Relaxed structures from a DFT study of these cases:
- tetrakis(dimethylamido)hafnium adsorbed on a full inhibitor layer of aniline (bound by aniline + OH* → C6H6N* + H2O; 4.3 per nm²) on amorphous InGaZnO4 with 6.9 OH per nm²
- the reaction [C6H5N]H* + Hf(NMe2)4 → [C6H5N]Hf(NMe2)3* + HNMe2 (Hf(NMe2)4 = tetrakis(dimethylamido)hafnium) at a full inhibitor layer of aniline (bound by aniline + OH* → C6H6N* + H2O; 4.3 per nm²) on amorphous InGaZnO4 with 6.9 OH per nm²
- the reaction O-H* + Hf(NMe2)4 → O-Hf(NMe2)3* + HNMe2 (Hf(NMe2)4 = tetrakis(dimethylamido)hafnium) at a full inhibitor layer of aniline (bound by aniline + OH* → C6H6N* + H2O; 4.3 per nm²) on amorphous InGaZnO4 with 6.9 OH per nm²
- tetrakis(dimethylamido)hafnium adsorbed on a full inhibitor layer of aniline (bound by aniline + OH* → C6H6N* + H2O; 4.3 per nm²), less one molecule per cell, on amorphous InGaZnO4 with 6.9 OH per nm²
- the reaction O-H* + Hf(NMe2)4 → O-Hf(NMe2)3* + HNMe2 (Hf(NMe2)4 = tetrakis(dimethylamido)hafnium) at a full inhibitor layer of aniline (bound by aniline + OH* → C6H6N* + H2O; 4.3 per nm²), less one molecule per cell, on amorphous InGaZnO4 with 6.9 OH per nm²
- the reaction [C6H6N]* + Hf(NMe2)4 → NMe2* + [C6H6N]Hf(NMe2)3 (Hf(NMe2)4 = tetrakis(dimethylamido)hafnium) at a full inhibitor layer of aniline (bound by aniline + OH* → C6H6N* + H2O; 4.3 per nm²), less one molecule per cell, on amorphous InGaZnO4 with 6.9 OH per nm²

They can include metastable forms and reference structures, such as a clean host or a free molecule. Learned potentials proposed many of the starting structures, and made any amorphous part.

A slab (C32Ga12H58HfIn12N8O51Zn12), relaxed in r2SCAN+rVV10 with the first 49 atoms held:
186
Lattice="10.829 0 0 0.3179 10.7511 0 0 0 32.5" pbc="T T F"
H 6.159 1.301 6.038
H 9.985 6.903 6
O 6.706 1.677 6.732
H 1.831 8.44 6.737
O 10.09 6.826 6.95
O 8.868 9.608 7.05
H 6.772 5.285 7.134
O 2.513 8.651 7.381
H 3.297 10.146 7.561
Zn 3.717 7.121 7.902
Zn 6.086 3.032 8.03
O 6.423 4.947 7.963
O 2.601 5.678 8.016
In 7.698 0.346 8.124
Zn 0.766 6.134 8.088
Ga 9.493 8.29 8.071
O 3.888 10.652 8.162
O 5.386 7.717 8.442
O 4.489 2.702 9.114
O 0.259 7.92 9.051
O 1.716 3.176 9.243
Zn 1.709 9.127 9.236
Ga 4.83 9.322 9.173
O 7.258 2.042 9.269
In 2.622 1.39 9.402
H 9.552 5.044 9.396
O 10.501 5.272 9.447
O 6.345 10.305 9.376
O 8.415 7.617 9.45
In 3.377 4.463 9.578
In 6.727 6.307 9.645
O 9.246 10.389 9.787
O 0.994 0.127 9.881
O 3.435 8.629 10.243
In 5.629 1.426 10.6
O 8.09 4.944 10.619
O 4.987 5.459 10.582
Ga 10.218 0.599 10.681
O 9.913 2.411 10.734
Zn 8.079 2.971 10.749
In 10.23 7.105 10.838
In 7.68 9.351 10.783
In 0.573 3.853 10.89
O 3.678 0.929 11.12
O 2.184 5.177 11.183
Zn 4.381 7.154 11.381
O 6.287 7.765 11.385
O 6.467 2.804 11.964
Zn 2.419 8.977 11.968
O 0.561 8.504 11.889
O 6.564 0.067 11.973
O 1.538 2.359 12.131
O 10.408 5.542 12.21
Zn 5.682 4.577 12.292
Ga 8.686 4.987 12.438
O 9.959 0.329 12.518
O 8.758 8.313 12.468
Ga 2.898 1.206 12.863
O 3.307 7.325 12.904
Ga 7.103 7.54 13.075
Ga 10.276 9.328 13.109
O 8.912 3.303 13.173
O 7.181 5.714 13.208
In 2.32 5.428 13.271
O 3.061 10.12 13.306
In 10.737 2.158 13.449
In 6.543 1.267 13.59
O 4.281 4.626 13.682
O 4.444 1.676 13.897
Zn 4.118 8.631 14.126
O 6.015 8.419 14.242
O 1.583 1.301 14.469
O 1.016 4.059 14.51
Ga 4.769 3.269 14.789
O 10.801 9.576 14.85
O 1.393 6.567 14.85
O 6.636 2.94 15.004
Ga 8.429 3.387 14.989
O 7.747 10.74 15.006
Zn 1.868 10.245 15.118
H 1.882 7.264 15.322
O 9.71 2.1 15.407
O 9.147 5.003 15.443
Ga 6.959 9.208 15.639
Ga 0.229 5.345 15.73
Zn 9.158 0.32 15.798
O 8.299 7.956 15.771
O 2.996 8.768 15.759
In 1.617 2.578 16.067
H 4.088 5.765 16.067
Zn 10.246 8.499 16.427
H 3.605 9.094 16.439
N 3.799 3.109 16.458
Ga 8.562 6.337 16.615
H 6.477 1.085 16.896
H 4.17 2.261 16.9
O 10.384 6.675 16.94
N 5.716 9.387 17.046
O 1.52 0.716 17.08
C 3.869 5.484 17.095
O 0.703 4.121 17.167
C 3.749 4.142 17.443
H 5.481 8.489 17.455
N 10.061 10.172 17.462
H 10.964 10.652 17.552
H 2.147 0.533 17.79
C 5.954 0.883 17.825
H 3.688 7.502 17.769
H 1.122 4.512 17.943
N 7.333 5.771 17.879
H 6.415 6.192 17.896
C 5.655 10.385 18.013
C 3.666 6.462 18.065
H 9.552 4.397 18.386
H 8.401 8.335 18.488
H 6.506 2.757 18.701
C 9.388 10.233 18.706
C 3.433 3.8 18.761
C 5.976 1.82 18.85
H 3.316 2.754 19.024
H 1.844 8.244 18.973
C 7.72 5.272 19.116
C 8.565 9.192 19.132
H 9.897 1.392 19.231
C 4.974 10.165 19.221
C 8.925 4.569 19.255
C 3.376 6.124 19.381
H 4.498 9.203 19.393
H 0.656 9.473 19.422
C 9.282 0.562 19.569
C 3.263 4.781 19.725
C 1.517 8.908 19.786
H 2.33 9.631 19.956
C 5.341 1.57 20.063
H 0.66 6.353 20.098
H 3.199 6.89 20.127
C 4.66 0.37 20.228
H 5.977 5.975 20.162
C 6.919 5.444 20.256
H 10.146 7.449 20.413
C 7.991 9.214 20.396
C 9.326 4.093 20.494
H 1.147 0.931 20.625
H 10.272 3.566 20.573
H 3.023 4.496 20.743
H 7.375 8.377 20.708
C 8.717 0.576 20.835
C 0.276 7.098 20.811
H 5.378 2.306 20.857
N 1.217 8.179 21.006
H 4.137 0.159 21.157
H 2.419 1.994 21.262
C 8.23 10.274 21.259
C 1.55 1.374 21.539
H 8.891 1.425 21.485
C 7.324 4.95 21.487
C 8.536 4.279 21.623
H 10.909 6.594 21.759
H 0.783 2.055 21.941
H 4.718 6.465 22.091
H 7.782 10.289 22.246
H 6.69 5.103 22.354
N 1.906 0.357 22.495
H 5.925 8.614 22.513
H 8.856 3.91 22.59
H 3.039 6.327 22.641
Hf 2.071 9.065 22.611
C 4.01 6.78 22.873
N 3.896 8.222 22.958
C 5.165 8.835 23.278
H 10.251 9.654 23.304
H 5.069 9.921 23.341
H 3.336 1.506 23.566
C 2.403 0.941 23.727
H 4.357 6.345 23.822
H 1.674 1.629 24.182
H 9.67 8.257 24.21
N 0.947 8.513 24.206
H 5.562 8.474 24.239
C 10.429 9.054 24.205
H 2.619 0.163 24.472
H 10.24 9.7 25.076
H 2.242 7.323 25.333
H 0.533 6.858 25.449
C 1.223 7.712 25.372
H 1.119 8.292 26.303

A slab (C32Ga12H58HfIn12N8O51Zn12), relaxed in r2SCAN+rVV10 with the first 49 atoms held:
186
Lattice="10.829 0 0 0.3179 10.7511 0 0 0 32.5" pbc="T T F"
H 6.159 1.301 6.038
H 9.985 6.903 6
O 6.706 1.677 6.732
H 1.831 8.44 6.737
O 10.09 6.826 6.95
O 8.868 9.608 7.05
H 6.772 5.285 7.134
O 2.513 8.651 7.381
H 3.297 10.146 7.561
Zn 3.717 7.121 7.902
Zn 6.086 3.032 8.03
O 6.423 4.947 7.963
O 2.601 5.678 8.016
In 7.698 0.346 8.124
Zn 0.766 6.134 8.088
Ga 9.493 8.29 8.071
O 3.888 10.652 8.162
O 5.386 7.717 8.442
O 4.489 2.702 9.114
O 0.259 7.92 9.051
O 1.716 3.176 9.243
Zn 1.709 9.127 9.236
Ga 4.83 9.322 9.173
O 7.258 2.042 9.269
In 2.622 1.39 9.402
H 9.552 5.044 9.396
O 10.501 5.272 9.447
O 6.345 10.305 9.376
O 8.415 7.617 9.45
In 3.377 4.463 9.578
In 6.727 6.307 9.645
O 9.246 10.389 9.787
O 0.994 0.127 9.881
O 3.435 8.629 10.243
In 5.629 1.426 10.6
O 8.09 4.944 10.619
O 4.987 5.459 10.582
Ga 10.218 0.599 10.681
O 9.913 2.411 10.734
Zn 8.079 2.971 10.749
In 10.23 7.105 10.838
In 7.68 9.351 10.783
In 0.573 3.853 10.89
O 3.678 0.929 11.12
O 2.184 5.177 11.183
Zn 4.381 7.154 11.381
O 6.287 7.765 11.385
O 6.467 2.804 11.964
Zn 2.419 8.977 11.968
O 0.564 8.5 11.889
O 6.566 0.067 11.982
O 1.536 2.361 12.132
O 10.407 5.536 12.208
Zn 5.677 4.575 12.295
Ga 8.686 4.981 12.442
O 9.961 0.325 12.517
O 8.762 8.313 12.459
Ga 2.9 1.218 12.861
O 3.306 7.327 12.906
Ga 7.111 7.541 13.073
Ga 10.278 9.324 13.106
O 8.91 3.287 13.164
O 7.18 5.716 13.207
In 2.313 5.432 13.27
O 3.058 10.132 13.294
In 10.735 2.149 13.448
In 6.537 1.269 13.6
O 4.278 4.631 13.687
O 4.439 1.687 13.907
Zn 4.124 8.648 14.105
O 6.017 8.438 14.223
O 1.583 1.313 14.472
O 1.043 4.063 14.52
Ga 4.766 3.281 14.804
O 1.32 6.597 14.806
O 10.805 9.584 14.846
O 6.631 2.943 15.006
Ga 8.425 3.369 14.981
O 7.421 0.026 15.061
Zn 1.865 10.258 15.102
H 1.829 7.277 15.279
O 9.706 2.088 15.407
O 9.146 5.001 15.373
Ga 6.957 9.219 15.626
Ga 0.212 5.331 15.718
O 8.322 7.984 15.677
O 3.003 8.797 15.735
Zn 9.18 0.306 15.835
H 3.921 5.788 15.998
In 1.617 2.579 16.08
Zn 10.261 8.477 16.399
H 3.622 9.151 16.392
N 3.806 3.141 16.484
Ga 8.526 6.349 16.504
O 10.334 6.653 16.927
H 4.186 2.32 16.966
C 3.645 5.533 17.019
N 5.677 9.325 17.007
O 1.546 0.716 17.085
H 6.549 0.967 17.146
O 0.607 4.083 17.157
H 5.34 8.418 17.312
C 3.643 4.202 17.427
H 6.258 6.324 17.528
H 3.146 7.54 17.545
N 10.119 10.121 17.488
N 7.141 5.84 17.611
H 11.02 10.601 17.588
H 2.18 0.54 17.791
C 3.225 6.523 17.904
C 5.891 0.746 17.981
H 0.992 4.473 17.952
C 5.518 10.273 18.007
H 9.211 4.334 18.365
H 8.329 8.332 18.362
C 3.276 3.887 18.74
C 9.436 10.14 18.727
C 7.302 5.232 18.843
C 5.79 1.637 19.041
H 6.37 2.553 19.023
H 3.272 2.849 19.055
C 8.44 4.458 19.121
H 4.093 9.097 19.119
C 8.518 9.143 19.057
C 4.646 10.033 19.084
C 2.837 6.208 19.198
H 10.063 1.193 19.404
C 2.879 4.883 19.62
H 5.444 5.959 19.643
C 9.357 0.407 19.657
H 10.926 6.889 19.683
C 6.328 5.363 19.843
H 2.48 6.971 19.879
C 4.22 0.19 20.131
C 4.968 1.361 20.132
C 7.846 9.165 20.271
C 8.587 3.854 20.359
H 9.479 3.268 20.55
H 7.14 8.373 20.498
H 1.285 8.952 20.489
H 2.574 4.623 20.63
C 10.717 6.631 20.733
H 10.737 5.543 20.815
C 8.691 0.419 20.874
H 9.693 6.965 20.947
H 4.913 2.06 20.958
H 3.879 10.713 20.962
C 6.483 4.743 21.073
C 8.086 10.179 21.19
C 7.617 3.985 21.348
H 3.923 8.059 21.356
C 0.934 8.664 21.495
H 8.885 1.218 21.581
N 0.85 7.223 21.642
H 10.792 9.153 21.644
H 5.707 4.867 21.822
H 5.481 7.393 21.86
H 2.776 2.67 22.123
H 7.557 10.2 22.135
H 0.306 3.089 22.238
C 4.538 7.823 22.228
H 1.641 9.091 22.221
H 7.74 3.504 22.311
H 4.791 8.772 22.728
C 2.875 3.326 23.004
H 3.856 3.803 22.955
N 1.83 4.321 23.047
C 0.512 3.719 23.118
Hf 1.886 6.356 23.148
N 3.848 6.912 23.111
H 10.558 4.486 23.158
H 2.856 2.673 23.89
H 0.398 3.084 24.01
H 5.581 6.065 23.985
C 4.652 6.581 24.271
H 10.873 8.588 24.254
H 4.935 7.476 24.846
H 4.107 5.915 24.95
N 1.044 6.871 24.939
C 11.052 8.037 25.181
H 10.069 7.76 25.593
H 1.836 5.205 25.946
H 0.691 8.727 25.9
C 1.26 6.113 26.152
H 0.308 5.799 26.608
H 1.807 6.693 26.912

A slab (C32Ga12H58HfIn12N8O51Zn12), relaxed in r2SCAN+rVV10 with the first 49 atoms held:
186
Lattice="10.829 0 0 0.3179 10.7511 0 0 0 32.5" pbc="T T F"
H 6.159 1.301 6.038
H 9.985 6.903 6
O 6.706 1.677 6.732
H 1.831 8.44 6.737
O 10.09 6.826 6.95
O 8.868 9.608 7.05
H 6.772 5.285 7.134
O 2.513 8.651 7.381
H 3.297 10.146 7.561
Zn 3.717 7.121 7.902
Zn 6.086 3.032 8.03
O 6.423 4.947 7.963
O 2.601 5.678 8.016
In 7.698 0.346 8.124
Zn 0.766 6.134 8.088
Ga 9.493 8.29 8.071
O 3.888 10.652 8.162
O 5.386 7.717 8.442
O 4.489 2.702 9.114
O 0.259 7.92 9.051
O 1.716 3.176 9.243
Zn 1.709 9.127 9.236
Ga 4.83 9.322 9.173
O 7.258 2.042 9.269
In 2.622 1.39 9.402
H 9.552 5.044 9.396
O 10.501 5.272 9.447
O 6.345 10.305 9.376
O 8.415 7.617 9.45
In 3.377 4.463 9.578
In 6.727 6.307 9.645
O 9.246 10.389 9.787
O 0.994 0.127 9.881
O 3.435 8.629 10.243
In 5.629 1.426 10.6
O 8.09 4.944 10.619
O 4.987 5.459 10.582
Ga 10.218 0.599 10.681
O 9.913 2.411 10.734
Zn 8.079 2.971 10.749
In 10.23 7.105 10.838
In 7.68 9.351 10.783
In 0.573 3.853 10.89
O 3.678 0.929 11.12
O 2.184 5.177 11.183
Zn 4.381 7.154 11.381
O 6.287 7.765 11.385
O 6.467 2.804 11.964
Zn 2.419 8.977 11.968
O 0.562 8.507 11.883
O 6.571 0.067 11.987
O 1.532 2.362 12.142
O 10.411 5.535 12.207
Zn 5.675 4.572 12.29
Ga 8.691 4.975 12.439
O 9.953 0.329 12.517
O 8.765 8.305 12.464
Ga 2.904 1.22 12.864
O 3.302 7.324 12.902
Ga 7.114 7.523 13.059
Ga 10.278 9.328 13.106
O 8.92 3.3 13.191
O 7.186 5.703 13.207
In 2.301 5.43 13.269
O 3.076 10.13 13.293
In 10.732 2.146 13.468
In 6.55 1.264 13.61
O 4.275 4.635 13.678
O 4.444 1.692 13.912
Zn 4.137 8.634 14.1
O 6.033 8.416 14.216
O 1.582 1.305 14.479
O 1.035 4.053 14.533
Ga 4.776 3.294 14.798
O 1.302 6.596 14.796
O 10.805 9.583 14.842
O 6.634 2.94 15.011
Ga 8.427 3.378 15.008
O 7.417 0.008 15.087
Zn 1.877 10.242 15.083
H 1.831 7.261 15.271
O 9.688 2.074 15.419
O 9.132 5 15.465
Ga 6.958 9.188 15.627
Ga 0.22 5.325 15.742
O 2.983 8.755 15.711
O 8.334 7.984 15.791
Zn 9.164 0.3 15.893
H 3.872 5.833 16.011
In 1.665 2.578 16.081
Zn 10.296 8.469 16.393
H 3.59 9.094 16.386
N 3.827 3.174 16.486
Ga 8.565 6.357 16.629
H 6.319 0.951 17.011
H 4.207 2.35 16.963
C 3.645 5.565 17.041
O 10.393 6.657 16.96
N 5.64 9.237 16.98
O 1.661 0.711 17.08
O 0.651 4.067 17.164
H 5.305 8.319 17.251
C 3.682 4.231 17.439
N 10.246 10.132 17.486
H 0.35 10.561 17.494
H 3.14 7.56 17.611
H 2.301 0.54 17.783
N 7.25 5.887 17.835
C 5.763 0.686 17.907
H 9.118 3.981 17.948
H 0.984 4.442 17.988
C 3.26 6.542 17.955
H 6.517 6.556 18.024
C 5.496 10.161 18.002
H 7.975 9.012 18.351
C 3.389 3.903 18.766
C 8.468 4.037 18.818
C 9.768 10.103 18.812
H 6.194 2.532 18.894
C 7.453 5.005 18.881
C 5.701 1.57 18.973
H 3.408 2.863 19.073
C 8.556 9.487 19.136
C 4.766 9.853 19.162
C 2.955 6.215 19.27
H 4.298 8.876 19.254
H 0.323 0.396 19.61
C 3.042 4.889 19.679
H 9.464 2.419 19.791
C 10.521 10.674 19.846
C 8.681 3.163 19.873
C 6.651 5.046 20.033
H 2.632 6.973 19.973
C 5.028 1.23 20.144
H 5.852 5.779 20.097
C 4.384 0.002 20.22
C 8.093 9.474 20.443
H 2.807 4.625 20.706
H 7.146 8.995 20.665
H 9.52 5.625 20.814
H 0.389 6.109 20.778
H 9.961 7.352 20.826
H 5.006 1.922 20.976
C 7.894 3.22 21.02
H 2.401 8.872 20.996
C 6.876 4.167 21.083
H 4.161 10.476 21.118
H 1.626 2.646 21.18
C 10.234 6.358 21.209
C 10.052 10.659 21.154
H 4.43 7.458 21.456
C 8.833 10.067 21.462
H 0.133 3.438 21.729
H 8.059 2.523 21.833
H 10.33 0.366 21.935
H 6.245 4.229 21.965
C 2.092 8.661 22.034
C 1.088 3.028 22.067
H 1 8.684 22.056
H 3.789 3.233 22.414
C 4.033 7.325 22.477
N 2.589 7.389 22.511
H 8.465 10.065 22.481
H 0.876 2.155 22.705
N 10.289 6.329 22.666
H 2.458 9.5 22.651
N 1.852 4.025 22.781
H 4.393 6.357 22.84
H 8.269 5.826 22.99
H 8.61 7.563 22.992
H 4.492 8.107 23.104
C 3.119 3.504 23.247
Hf 1.337 5.951 23.267
C 9.011 6.582 23.285
H 2.986 2.602 23.866
H 3.643 4.244 23.864
H 9.112 6.564 24.372
N 1.468 6.084 25.29
H 2.284 8.012 25.388
H 0.71 4.141 25.543
C 1.084 4.977 26.142
C 1.987 7.198 26.054
H 2.869 6.907 26.647
H 1.934 4.607 26.737
H 1.239 7.59 26.76
H 0.292 5.264 26.85

A slab (C32Ga12H58HfIn12N8O51Zn12), relaxed in r2SCAN+rVV10 with the first 49 atoms held:
186
Lattice="10.829 0 0 0.3179 10.7511 0 0 0 32.5" pbc="T T F"
H 6.159 1.301 6.038
H 9.985 6.903 6
O 6.706 1.677 6.732
H 1.831 8.44 6.737
O 10.09 6.826 6.95
O 8.868 9.608 7.05
H 6.772 5.285 7.134
O 2.513 8.651 7.381
H 3.297 10.146 7.561
Zn 3.717 7.121 7.902
Zn 6.086 3.032 8.03
O 6.423 4.947 7.963
O 2.601 5.678 8.016
In 7.698 0.346 8.124
Zn 0.766 6.134 8.088
Ga 9.493 8.29 8.071
O 3.888 10.652 8.162
O 5.386 7.717 8.442
O 4.489 2.702 9.114
O 0.259 7.92 9.051
O 1.716 3.176 9.243
Zn 1.709 9.127 9.236
Ga 4.83 9.322 9.173
O 7.258 2.042 9.269
In 2.622 1.39 9.402
H 9.552 5.044 9.396
O 10.501 5.272 9.447
O 6.345 10.305 9.376
O 8.415 7.617 9.45
In 3.377 4.463 9.578
In 6.727 6.307 9.645
O 9.246 10.389 9.787
O 0.994 0.127 9.881
O 3.435 8.629 10.243
In 5.629 1.426 10.6
O 8.09 4.944 10.619
O 4.987 5.459 10.582
Ga 10.218 0.599 10.681
O 9.913 2.411 10.734
Zn 8.079 2.971 10.749
In 10.23 7.105 10.838
In 7.68 9.351 10.783
In 0.573 3.853 10.89
O 3.678 0.929 11.12
O 2.184 5.177 11.183
Zn 4.381 7.154 11.381
O 6.287 7.765 11.385
O 6.467 2.804 11.964
Zn 2.419 8.977 11.968
O 0.55 8.504 11.914
O 6.522 0.059 11.965
O 10.393 5.555 12.194
Zn 5.66 4.559 12.305
O 1.553 2.311 12.355
Ga 8.682 4.972 12.436
O 8.739 8.309 12.457
O 10.039 0.382 12.554
Ga 2.973 1.205 12.804
O 3.314 7.365 12.915
Ga 7.087 7.524 13.061
Ga 10.211 9.388 13.076
O 8.931 3.325 13.218
O 7.159 5.703 13.197
In 2.275 5.444 13.275
O 2.946 10.193 13.337
In 6.602 1.286 13.578
O 4.183 4.518 13.585
In 10.854 2.292 13.79
O 4.434 1.591 13.903
O 6.016 8.409 14.238
Zn 4.105 8.641 14.181
O 0.926 4.185 14.392
H 0.983 7.507 14.566
O 8.017 10.639 14.716
Ga 4.632 3.198 14.772
O 10.822 9.414 14.819
O 6.534 2.992 14.906
O 1.373 6.669 14.854
Ga 8.314 3.464 14.991
Zn 1.818 10.183 14.994
O 1.361 1.301 15.218
O 9.531 2.185 15.521
O 9.014 5.072 15.519
H 5.147 5.454 15.52
Ga 7.023 9.312 15.528
Ga 0.166 5.368 15.649
Zn 9.278 0.332 15.752
O 3.05 8.919 15.826
O 8.243 8.005 15.957
H 2.637 8.07 16.04
N 3.797 3.309 16.518
C 4.677 5.614 16.486
Zn 10.19 8.519 16.484
H 5.437 7.597 16.601
N 5.719 10.084 16.614
H 7.364 1.145 16.665
H 4.821 9.618 16.686
Ga 8.565 6.361 16.795
In 1.716 2.403 16.896
O 10.398 6.695 16.952
H 4.323 2.652 17.107
O 0.827 4.29 17.058
C 3.947 4.612 17.118
C 4.829 6.854 17.091
C 5.497 0.429 17.433
C 6.593 1.304 17.403
N 10.092 10.212 17.482
H 10.976 10.674 17.707
H 0.534 4.579 17.93
H 6.673 5.397 18.054
H 7.585 3.003 18.226
H 7.963 8.679 18.183
C 6.707 2.367 18.276
N 7.579 5.798 18.257
C 4.24 7.128 18.312
H 3.604 0.091 18.369
C 4.483 0.726 18.357
C 3.382 4.878 18.366
C 9.239 10.356 18.615
O 1.343 1.543 18.681
H 10.086 3.226 18.702
H 4.374 8.104 18.764
H 2.843 4.094 18.888
C 8.171 9.499 18.857
C 3.518 6.126 18.952
H 9.906 1.372 19.246
C 4.603 1.787 19.244
C 5.721 2.611 19.225
H 1.66 8.073 19.163
H 2.387 10.258 19.198
H 9.686 6.98 19.414
C 9.141 0.653 19.509
H 10.265 4.834 19.46
H 11.061 9.059 19.54
C 9.963 3.786 19.631
C 7.686 6.202 19.579
H 8.886 3.839 19.85
H 5.83 3.418 19.937
H 3.078 6.303 19.927
C 1.216 8.759 19.891
H 3.805 1.978 19.953
C 7.348 9.696 19.96
H 5.71 5.544 20.104
C 8.852 6.796 20.085
H 6.537 8.997 20.136
N 2.074 9.938 20.112
C 6.625 5.988 20.475
C 8.322 0.85 20.609
H 3.683 8.621 20.629
Hf 1.065 1.531 20.729
N 10.697 3.192 20.715
H 1.093 8.228 20.834
C 7.578 10.738 20.846
C 3.237 9.573 20.936
H 4.004 10.346 20.87
H 2.145 4.403 21.035
H 3.891 4.091 21.189
H 8.528 1.681 21.275
C 8.947 7.142 21.423
C 2.902 3.89 21.631
H 10.433 9.756 21.561
H 6.616 0.128 21.706
N 2.611 2.474 21.704
C 6.729 6.342 21.812
H 9.861 7.594 21.788
H 10.657 4.93 21.921
C 10.368 3.87 21.957
H 2.909 9.484 21.972
H 4.581 1.807 22.14
H 9.285 3.853 22.157
C 7.893 6.923 22.303
N 0.404 0.546 22.457
H 5.89 6.156 22.475
C 10.76 10.092 22.541
C 3.568 1.822 22.576
H 2.906 4.342 22.636
H 3.271 0.795 22.788
H 10.879 3.411 22.802
H 0.479 9.266 23.033
H 9.844 10.25 23.134
H 7.98 7.199 23.346
H 3.642 2.348 23.539
C 0.612 1.052 23.801
H 1.239 1.943 23.8
H 10.488 1.306 24.292
H 1.103 0.299 24.44

A slab (C30Ga12H51HfIn12N7O51Zn12), relaxed in r2SCAN+rVV10 with the first 49 atoms held:
176
Lattice="10.829 0 0 0.3179 10.7511 0 0 0 32.5" pbc="T T F"
H 6.159 1.301 6.038
H 9.985 6.903 6
O 6.706 1.677 6.732
H 1.831 8.44 6.737
O 10.09 6.826 6.95
O 8.868 9.608 7.05
H 6.772 5.285 7.134
O 2.513 8.651 7.381
H 3.297 10.146 7.561
Zn 3.717 7.121 7.902
Zn 6.086 3.032 8.03
O 6.423 4.947 7.963
O 2.601 5.678 8.016
In 7.698 0.346 8.124
Zn 0.766 6.134 8.088
Ga 9.493 8.29 8.071
O 3.888 10.652 8.162
O 5.386 7.717 8.442
O 4.489 2.702 9.114
O 0.259 7.92 9.051
O 1.716 3.176 9.243
Zn 1.709 9.127 9.236
Ga 4.83 9.322 9.173
O 7.258 2.042 9.269
In 2.622 1.39 9.402
H 9.552 5.044 9.396
O 10.501 5.272 9.447
O 6.345 10.305 9.376
O 8.415 7.617 9.45
In 3.377 4.463 9.578
In 6.727 6.307 9.645
O 9.246 10.389 9.787
O 0.994 0.127 9.881
O 3.435 8.629 10.243
In 5.629 1.426 10.6
O 8.09 4.944 10.619
O 4.987 5.459 10.582
Ga 10.218 0.599 10.681
O 9.913 2.411 10.734
Zn 8.079 2.971 10.749
In 10.23 7.105 10.838
In 7.68 9.351 10.783
In 0.573 3.853 10.89
O 3.678 0.929 11.12
O 2.184 5.177 11.183
Zn 4.381 7.154 11.381
O 6.287 7.765 11.385
O 6.467 2.804 11.964
Zn 2.419 8.977 11.968
O 0.543 8.546 11.834
O 6.567 0.077 11.968
O 10.418 5.542 12.205
O 1.521 2.361 12.349
Zn 5.681 4.579 12.27
Ga 8.694 4.986 12.438
O 8.741 8.313 12.464
O 10.001 0.368 12.56
Ga 2.941 1.226 12.815
O 3.291 7.354 12.898
Ga 7.086 7.545 13.078
Ga 10.243 9.358 13.08
O 8.953 3.331 13.231
O 7.169 5.716 13.192
In 2.257 5.431 13.278
O 2.946 10.2 13.321
O 4.197 4.566 13.542
In 6.62 1.314 13.571
In 10.741 2.161 13.726
O 4.448 1.646 13.859
O 5.967 8.492 14.164
Zn 4.054 8.646 14.16
O 1.008 4.099 14.635
H 0.953 7.544 14.602
Ga 4.708 3.257 14.705
O 10.954 9.167 14.743
O 1.321 6.65 14.778
O 7.609 0.032 14.905
O 6.587 3.051 14.89
O 1.352 1.283 15.002
Ga 8.355 3.563 15.006
Zn 1.802 10.168 15.016
O 9.057 5.19 15.435
H 4.933 5.625 15.399
Ga 6.873 9.395 15.511
O 9.487 2.247 15.617
Ga 10.985 5.494 15.731
O 3.028 8.879 15.818
O 8.097 8.06 15.867
H 2.591 8.042 16.027
Zn 8.684 0.731 16.387
In 1.692 2.789 16.358
N 3.889 3.359 16.42
Zn 10.003 8.729 16.364
H 6.62 1.706 16.548
C 4.671 5.681 16.452
H 5.315 7.701 16.602
N 5.537 10.162 16.581
Ga 8.53 6.465 16.732
H 4.697 9.608 16.72
O 10.33 6.9 16.879
H 4.192 2.573 17.001
C 4.141 4.58 17.123
C 4.868 6.874 17.129
O 0.841 4.522 17.205
C 6.294 1.389 17.533
C 5.438 0.275 17.638
N 9.72 10.201 17.688
H 7.444 8.726 17.985
H 10.616 10.608 17.957
O 1.951 1.746 18.093
H 0.475 4.633 18.088
H 6.702 5.457 18.085
H 10.223 2.439 18.24
N 7.684 5.673 18.174
H 7.166 3.096 18.497
C 3.838 4.69 18.481
C 4.518 7.002 18.461
H 2.225 9.413 18.502
C 6.532 2.225 18.626
C 4.795 0.077 18.871
C 7.879 9.073 18.912
C 9.04 9.841 18.907
H 3.464 3.823 19.013
H 4.659 7.944 18.971
H 4.43 9.995 18.982
C 4.008 5.901 19.135
H 10.058 6.541 19.081
C 9.809 2.583 19.241
H 9.407 3.604 19.302
H 8.952 1.904 19.356
C 8.096 5.746 19.497
H 0.906 8.711 19.473
C 1.928 9.124 19.516
H 2.582 8.298 19.829
C 5.955 1.96 19.857
C 9.375 6.208 19.857
C 5.076 0.882 19.959
Hf 1.808 1.493 19.984
H 6.382 8.105 20.086
C 7.264 8.73 20.109
C 9.558 10.254 20.136
H 10.145 0.099 20.162
H 3.751 5.982 20.184
N 10.809 2.35 20.26
H 6.244 4.973 20.267
N 2.02 10.246 20.425
C 7.231 5.343 20.526
H 6.174 2.58 20.717
H 4.636 0.633 20.915
H 2.033 4.402 20.871
C 9.743 6.296 21.19
C 7.776 9.148 21.325
C 8.932 9.915 21.327
H 10.729 6.676 21.437
N 2.743 2.534 21.524
C 10.235 2.561 21.578
H 9.873 3.59 21.689
C 2.619 3.964 21.685
H 3.604 4.461 21.715
H 9.377 1.895 21.755
H 0.755 9.288 21.831
C 1.708 9.834 21.781
C 7.613 5.434 21.857
C 8.869 5.919 22.205
H 2.488 9.173 22.193
H 7.295 8.864 22.252
H 9.36 10.255 22.263
H 0.151 2.378 22.357
H 1.627 10.7 22.449
H 3.472 0.878 22.606
C 3.462 1.97 22.643
H 2.106 4.22 22.626
H 6.918 5.122 22.629
H 4.512 2.31 22.685
H 9.163 5.995 23.245
H 2.999 2.259 23.6
